Relaxed crystal structures

ScFe4Ga8 (I4/mmm), relaxed in r2SCAN:
{"group": "I4/mmm", "cell": {"a": 8.593, "c": 5.073}, "sites": [["Sc", "2a", 0, 0, 0], ["Fe", "8f", 0.25, 0.25, 0.25], ["Ga", "8i", 0.3303, 0, 0], ["Ga", "8j", 0.277, 0.5, 0]]}

Ir2FeGa (P4/mmm), relaxed in r2SCAN:
{"group": "P4/mmm", "cell": {"a": 3.021, "c": 5.994}, "sites": [["Fe", "1a", 0, 0, 0], ["Ga", "1b", 0, 0, 0.5], ["Ir", "2h", 0.5, 0.5, 0.2502]]}

Ru2FeGa (P4/mmm), relaxed in r2SCAN:
{"group": "P4/mmm", "cell": {"a": 2.994, "c": 5.91}, "sites": [["Fe", "1a", 0, 0, 0], ["Ga", "1b", 0, 0, 0.5], ["Ru", "2h", 0.5, 0.5, 0.2488]]}

FeRuIrGa (F-43m), relaxed in r2SCAN:
{"group": "F-43m", "cell": {"a": 5.989}, "sites": [["Fe", "4a", 0, 0, 0], ["Ga", "4b", 0.5, 0.5, 0.5], ["Ru", "4c", 0.25, 0.25, 0.25], ["Ir", "4d", 0.75, 0.75, 0.75]]}

FeRuOsGa (F-43m), relaxed in r2SCAN:
{"group": "F-43m", "cell": {"a": 5.967}, "sites": [["Fe", "4a", 0, 0, 0], ["Ga", "4b", 0.5, 0.5, 0.5], ["Ru", "4c", 0.25, 0.25, 0.25], ["Os", "4d", 0.75, 0.75, 0.75]]}

ReFe4Ru7Ga4 (P-43m), relaxed in r2SCAN:
{"group": "P-43m", "cell": {"a": 5.958}, "sites": [["Re", "1a", 0, 0, 0], ["Ru", "1b", 0.5, 0.5, 0.5], ["Ru", "3c", 0, 0.5, 0.5], ["Ru", "3d", 0.5, 0, 0], ["Fe", "4e", 0.2484, 0.2484, 0.2484], ["Ga", "4e", 0.7461, 0.7461, 0.7461]]}

MnFe4Ru7Ga4 (P-43m), relaxed in r2SCAN:
{"group": "P-43m", "cell": {"a": 5.967}, "sites": [["Mn", "1a", 0, 0, 0], ["Ru", "1b", 0.5, 0.5, 0.5], ["Ru", "3c", 0, 0.5, 0.5], ["Ru", "3d", 0.5, 0, 0], ["Fe", "4e", 0.2538, 0.2538, 0.2538], ["Ga", "4e", 0.7463, 0.7463, 0.7463]]}

Fe2ZnGa5 (Pnnm), relaxed in r2SCAN:
{"group": "Pnnm", "cell": {"a": 6.296, "b": 6.193, "c": 6.437}, "sites": [["Fe", "4g", 0.3612, 0.3493, 0], ["Zn", "2c", 0, 0.5, 0], ["Ga", "2d", 0, 0.5, 0.5], ["Ga", "8h", 0.1651, 0.1587, 0.2605]]}

Ru2FeGa (P4/mmm), relaxed in r2SCAN:
{"group": "P4/mmm", "cell": {"a": 4.2, "c": 2.984}, "sites": [["Fe", "1a", 0, 0, 0], ["Ga", "1c", 0.5, 0.5, 0], ["Ru", "2e", 0, 0.5, 0.5]]}
